Relaxed structures: Pm-3m NdZn(111) on P-3m1 Co2AlSi2(0001)

4 cells of NdZn(111) on 7 of Co2AlSi2(0001), with [1-10] along [5-4-10]; the film is strained by −0.5% and −0.5% in the plane and +0.6% along its normal. The learned potential PET-MAD placed the film on the substrate, for up to three pairs of terminations. DFT then relaxed up to 6 Å on each side of the interface, with the rest of the substrate held and the rest of the film rigid, and the same atoms of each slab alone.

The interface (21 Al, 42 Co, 24 Nd, 42 Si and 24 Zn atoms), relaxed in r2SCAN+rVV10:
153
Lattice="-1.9419 10.0906 0 -7.7678 -6.7271 0 0 0 40.32" pbc="T T F"
Si -7.768 -4.48 7.447
Si -5.826 -1.116 7.447
Si -1.942 -1.116 7.447
Si -7.768 2.247 7.447
Si -3.884 2.247 7.447
Si -5.826 5.611 7.447
Si -1.942 5.611 7.447
Co -7.766 -2.237 8.191
Co -3.882 -2.237 8.191
Co -5.824 1.126 8.191
Co -1.94 1.126 8.191
Co -7.766 4.49 8.191
Co -3.882 4.49 8.191
Co -1.94 7.853 8.191
Al -7.768 -6.721 8.86
Al -5.826 -3.358 8.86
Al -7.768 0.006 8.86
Al -3.884 0.006 8.86
Al -5.826 3.369 8.86
Al -1.942 3.369 8.86
Al -3.884 6.733 8.86
Co -7.768 -4.479 9.735
Co -5.826 -1.116 9.735
Co -1.942 -1.116 9.735
Co -7.768 2.248 9.735
Co -3.884 2.248 9.735
Co -5.826 5.611 9.735
Co -1.942 5.611 9.735
Si -7.768 -2.237 10.526
Si -3.884 -2.237 10.526
Si -5.826 1.126 10.526
Si -1.942 1.126 10.526
Si -7.768 4.49 10.526
Si -3.884 4.49 10.526
Si -1.942 7.853 10.526
Si -7.769 -4.483 11.962
Si -5.827 -1.119 11.962
Si -1.943 -1.119 11.962
Si -7.769 2.244 11.962
Si -3.885 2.244 11.962
Si -5.827 5.608 11.962
Si -1.943 5.608 11.962
Co -7.768 -2.242 12.798
Co -3.884 -2.242 12.798
Co -5.826 1.121 12.798
Co -1.942 1.121 12.798
Co -7.768 4.485 12.798
Co -3.884 4.485 12.798
Co -1.942 7.848 12.798
Al -5.826 -3.363 13.539
Al -7.768 0 13.539
Al -3.884 0 13.539
Al 0 0 13.539
Al -5.826 3.364 13.539
Al -1.942 3.364 13.539
Al -3.884 6.727 13.539
Co -7.768 -4.485 14.28
Co -5.826 -1.121 14.28
Co -1.942 -1.121 14.28
Co -7.768 2.242 14.28
Co -3.884 2.242 14.28
Co -5.826 5.606 14.28
Co -1.942 5.606 14.28
Si -7.756 -2.243 15.13
Si -3.888 -2.248 15.125
Si -5.821 1.119 15.145
Si -1.943 1.124 15.131
Si -7.765 4.475 15.13
Si -3.871 4.475 15.125
Si -1.935 7.854 15.125
Si -7.766 -4.49 16.532
Si -1.957 -1.104 16.526
Si -5.838 5.574 16.526
Si -1.914 5.602 16.526
Si -5.83 -1.119 16.553
Si -7.758 2.236 16.554
Si -3.89 2.228 16.554
Co -7.756 -2.23 17.37
Co -3.916 -2.247 17.355
Co -5.83 1.118 17.402
Co -1.968 1.129 17.371
Co -7.772 4.46 17.369
Co -3.874 4.461 17.355
Co -1.937 7.871 17.354
Al -3.888 6.724 18.01
Al -5.828 -3.361 18.126
Al -1.952 3.358 18.128
Al -1.94 10.085 18.128
Al -7.76 0.014 18.162
Al -3.906 -0.003 18.158
Al -5.819 3.343 18.158
Co -1.984 -1.147 18.846
Co -5.785 5.573 18.846
Co -1.94 5.649 18.848
Co -7.768 -4.489 18.866
Co -5.834 -1.106 18.975
Co -7.742 2.236 18.977
Co -3.899 2.216 18.979
Si -3.888 -2.383 19.636
Si -3.769 4.544 19.639
Si -2.06 7.914 19.634
Si -7.876 -2.307 19.663
Si -1.837 1.056 19.664
Si -7.771 4.604 19.664
Si -5.83 1.112 19.785
Zn -3.885 6.727 21.06
Zn -5.907 -2.148 21.217
Zn -2.959 2.686 21.219
Zn -8.624 2.822 21.214
Nd -3.64 -0.317 21.566
Nd -8.166 -0.054 21.565
Nd -5.681 3.715 21.562
Nd -7.773 -4.48 21.898
Zn -4.751 -3.559 23.006
Zn -2.318 4.379 23.024
Zn -2.624 9.241 23.017
Zn -5.835 1.1 23.198
Nd -6.853 -1.769 24.172
Nd -2.836 1.65 24.18
Nd -7.78 3.455 24.171
Nd -3.886 6.728 24.172
Zn -3.969 -1.169 24.96
Zn -8.729 0.647 24.955
Zn -4.771 3.878 25.002
Zn -7.768 -4.496 25.278
Nd -4.851 -3.937 26.189
Nd -0.967 -0.573 26.189
Nd -5.822 1.109 26.189
Nd -1.938 4.472 26.189
Zn -6.793 -1.694 27.25
Zn -2.909 1.669 27.25
Zn -7.763 3.351 27.25
Zn -3.88 6.715 27.25
Nd -7.766 -4.498 28.345
Nd -3.882 -1.135 28.345
Nd -8.737 0.547 28.345
Nd -4.853 3.911 28.345
Zn -4.854 -3.936 29.527
Zn -0.97 -0.572 29.527
Zn -5.825 1.11 29.527
Zn -1.941 4.473 29.527
Nd -6.803 -1.7 30.53
Nd -2.919 1.664 30.53
Nd -7.774 3.346 30.53
Nd -3.89 6.709 30.53
Zn -7.772 -4.505 31.652
Zn -3.888 -1.142 31.652
Zn -8.743 0.54 31.652
Zn -4.859 3.903 31.652
Nd -4.861 -3.946 32.642
Nd -0.977 -0.583 32.642
Nd -5.832 1.099 32.642
Nd -1.948 4.463 32.642

The strained slab of Pm-3m NdZn(111) alone (24 Nd and 24 Zn atoms), relaxed in r2SCAN+rVV10:
48
Lattice="-1.9419 10.0906 0 -7.7678 -6.7271 0 0 0 25.6" pbc="T T F"
Zn -6.802 -1.711 7.143
Zn -2.918 1.653 7.143
Zn -7.773 3.334 7.143
Zn -3.889 6.698 7.143
Nd -7.776 -4.522 7.887
Nd -3.892 -1.158 7.887
Nd -8.747 0.524 7.887
Nd -4.863 3.887 7.887
Zn -4.863 -3.959 8.805
Zn -0.979 -0.596 8.805
Zn -5.834 1.086 8.805
Zn -1.95 4.449 8.805
Nd -6.799 -1.699 10.054
Nd -2.915 1.665 10.054
Nd -7.77 3.346 10.054
Nd -3.886 6.71 10.054
Zn -7.77 -4.501 11.032
Zn -3.886 -1.138 11.032
Zn -8.741 0.544 11.032
Zn -4.857 3.907 11.032
Nd -4.858 -3.944 12.095
Nd -0.974 -0.58 12.095
Nd -5.829 1.101 12.095
Nd -1.946 4.465 12.095
Zn -6.8 -1.701 13.155
Zn -2.916 1.662 13.155
Zn -7.771 3.344 13.155
Zn -3.887 6.707 13.155
Nd -7.774 -4.505 14.25
Nd -3.89 -1.142 14.25
Nd -8.745 0.54 14.25
Nd -4.861 3.903 14.25
Zn -4.862 -3.943 15.432
Zn -0.978 -0.58 15.432
Zn -5.832 1.102 15.432
Zn -1.949 4.466 15.432
Nd -6.81 -1.707 16.435
Nd -2.927 1.657 16.435
Nd -7.781 3.338 16.435
Nd -3.898 6.702 16.435
Zn -7.78 -4.513 17.557
Zn -3.896 -1.149 17.557
Zn -8.751 0.533 17.557
Zn -4.867 3.896 17.557
Nd -4.869 -3.954 18.548
Nd -0.985 -0.59 18.548
Nd -5.84 1.092 18.548
Nd -1.956 4.455 18.548

The interface (21 Al, 42 Co, 24 Nd, 42 Si and 24 Zn atoms), relaxed in r2SCAN+rVV10:
153
Lattice="-1.9419 10.0906 0 -7.7678 -6.7271 0 0 0 40.32" pbc="T T F"
Si -7.768 -4.48 7.058
Si -5.826 -1.116 7.058
Si -1.942 -1.116 7.058
Si -7.768 2.247 7.058
Si -3.884 2.247 7.058
Si -5.826 5.611 7.058
Si -1.942 5.611 7.058
Co -7.766 -2.237 7.801
Co -3.882 -2.237 7.801
Co -5.824 1.126 7.801
Co -1.94 1.126 7.801
Co -7.766 4.49 7.801
Co -3.882 4.49 7.801
Co -1.94 7.853 7.801
Al -7.768 -6.721 8.47
Al -5.826 -3.358 8.47
Al -7.768 0.006 8.47
Al -3.884 0.006 8.47
Al -5.826 3.369 8.47
Al -1.942 3.369 8.47
Al -3.884 6.733 8.47
Co -7.768 -4.479 9.345
Co -5.826 -1.116 9.345
Co -1.942 -1.116 9.345
Co -7.768 2.248 9.345
Co -3.884 2.248 9.345
Co -5.826 5.611 9.345
Co -1.942 5.611 9.345
Si -7.768 -2.237 10.136
Si -3.884 -2.237 10.136
Si -5.826 1.126 10.136
Si -1.942 1.126 10.136
Si -7.768 4.49 10.136
Si -3.884 4.49 10.136
Si -1.942 7.853 10.136
Si -7.769 -4.483 11.572
Si -5.827 -1.119 11.572
Si -1.943 -1.119 11.572
Si -7.769 2.244 11.572
Si -3.885 2.244 11.572
Si -5.827 5.608 11.572
Si -1.943 5.608 11.572
Co -7.768 -2.242 12.408
Co -3.884 -2.242 12.408
Co -5.826 1.121 12.408
Co -1.942 1.121 12.408
Co -7.768 4.485 12.408
Co -3.884 4.485 12.408
Co -1.942 7.848 12.408
Al -5.826 -3.363 13.149
Al -7.768 0 13.149
Al -3.884 0 13.149
Al 0 0 13.149
Al -5.826 3.364 13.149
Al -1.942 3.364 13.149
Al -3.884 6.727 13.149
Co -7.768 -4.485 13.891
Co -5.826 -1.121 13.891
Co -1.942 -1.121 13.891
Co -7.768 2.242 13.891
Co -3.884 2.242 13.891
Co -5.826 5.606 13.891
Co -1.942 5.606 13.891
Si -7.764 -2.245 14.729
Si -3.882 -2.248 14.749
Si -5.818 1.116 14.734
Si -1.937 1.122 14.741
Si -7.766 4.482 14.745
Si -3.885 4.486 14.739
Si -1.935 7.845 14.736
Si -1.941 -1.129 16.139
Si -7.764 2.237 16.149
Si -1.947 5.605 16.144
Si -7.77 -4.495 16.156
Si -5.819 -1.135 16.151
Si -3.882 2.246 16.156
Si -5.843 5.604 16.169
Co -7.771 -2.251 16.948
Co -3.898 -2.254 16.998
Co -5.808 1.12 16.96
Co -1.949 1.13 16.979
Co -7.782 4.475 16.988
Co -3.908 4.499 16.975
Co -1.946 7.84 16.967
Al -5.834 -3.371 17.74
Al -7.769 -0.012 17.707
Al -3.883 0.006 17.739
Al -1.948 3.359 17.718
Al -5.83 3.37 17.759
Al -3.904 6.728 17.762
Al -1.944 10.077 17.768
Co -7.77 -4.476 18.523
Co -5.838 -1.132 18.509
Co -1.939 -1.119 18.464
Co -7.748 2.202 18.491
Co -1.936 5.58 18.483
Co -3.872 2.263 18.557
Co -5.869 5.61 18.593
Si -7.778 -2.219 19.234
Si -5.766 1.124 19.219
Si -3.937 4.573 19.248
Si -3.845 -2.166 19.336
Si -1.923 1.088 19.283
Si -7.834 4.348 19.292
Si -1.983 7.818 19.265
Nd -5.868 -3.528 21.01
Nd -7.654 0.159 21.028
Zn -4.035 0.918 21.035
Nd -2.085 3.467 21.008
Nd -5.782 3.325 21.216
Zn -4.68 6.106 21.203
Nd -1.773 -1.085 21.302
Zn -8.72 3.577 21.653
Zn -7.812 -2.193 22.764
Nd -4.684 -1.434 23.229
Nd -2.24 6.902 23.291
Nd -1.248 1.488 23.384
Zn -6.154 -4.17 24.029
Zn -7.003 0.38 24.096
Zn -2.739 4.024 24.107
Zn -2.054 -1.125 24.497
Nd -5.113 5.923 24.741
Nd -8.515 2.959 24.794
Nd -4.234 1.474 24.89
Nd -7.875 -2.139 25.511
Zn -4.978 -1.572 26.238
Zn -1.094 1.792 26.238
Zn -5.949 3.474 26.238
Zn -2.065 6.837 26.238
Nd -5.949 -4.374 27.298
Nd -2.065 -1.011 27.298
Nd -6.92 0.671 27.298
Nd -3.036 4.034 27.298
Zn -7.89 -2.129 28.509
Zn -4.006 1.234 28.509
Zn -8.861 2.916 28.509
Zn -4.977 6.279 28.509
Nd -4.982 -1.571 29.423
Nd -1.098 1.792 29.423
Nd -5.953 3.474 29.423
Nd -2.069 6.837 29.423
Zn -5.954 -4.378 30.756
Zn -2.07 -1.015 30.756
Zn -6.925 0.667 30.756
Zn -3.041 4.031 30.756
Nd -7.897 -2.139 31.873
Nd -4.013 1.224 31.873
Nd -8.868 2.906 31.873
Nd -4.984 6.27 31.873
Zn -4.986 -1.577 32.348
Zn -1.102 1.786 32.348
Zn -5.957 3.468 32.348
Zn -2.073 6.831 32.348

The strained slab of Pm-3m NdZn(111) alone (24 Nd and 24 Zn atoms), relaxed in r2SCAN+rVV10:
48
Lattice="-1.9419 10.0906 0 -7.7678 -6.7271 0 0 0 25.6" pbc="T T F"
Nd -5.859 -4.48 7.297
Nd -1.996 -1.136 7.301
Nd -6.807 0.532 7.304
Nd -2.941 3.883 7.304
Zn -8.771 2.784 8.244
Zn -7.805 -2.255 8.262
Zn -3.913 1.103 8.278
Zn -4.879 6.14 8.252
Nd -4.87 -1.671 9.39
Nd -0.976 1.698 9.386
Nd -5.856 3.387 9.384
Nd -1.962 6.756 9.384
Zn -1.958 -1.083 10.349
Zn -6.809 0.591 10.346
Zn -2.927 3.956 10.344
Zn -5.839 -4.451 10.353
Nd -7.79 -2.217 11.495
Nd -3.903 1.15 11.495
Nd -8.756 2.825 11.496
Nd -4.87 6.189 11.493
Zn -4.877 -1.665 12.434
Zn -0.993 1.699 12.434
Zn -5.848 3.381 12.434
Zn -1.964 6.744 12.434
Nd -5.848 -4.468 13.495
Nd -1.964 -1.104 13.495
Nd -6.819 0.578 13.495
Nd -2.935 3.941 13.495
Zn -7.789 -2.223 14.706
Zn -3.906 1.141 14.706
Zn -8.761 2.823 14.706
Zn -4.877 6.186 14.706
Nd -4.881 -1.665 15.619
Nd -0.997 1.699 15.619
Nd -5.852 3.381 15.619
Nd -1.968 6.744 15.619
Zn -5.854 -4.471 16.952
Zn -1.97 -1.108 16.952
Zn -6.825 0.574 16.952
Zn -2.941 3.937 16.952
Nd -7.797 -2.232 18.07
Nd -3.913 1.131 18.07
Nd -8.768 2.813 18.07
Nd -4.884 6.177 18.07
Zn -4.886 -1.671 18.544
Zn -1.002 1.693 18.544
Zn -5.856 3.375 18.544
Zn -1.973 6.738 18.544
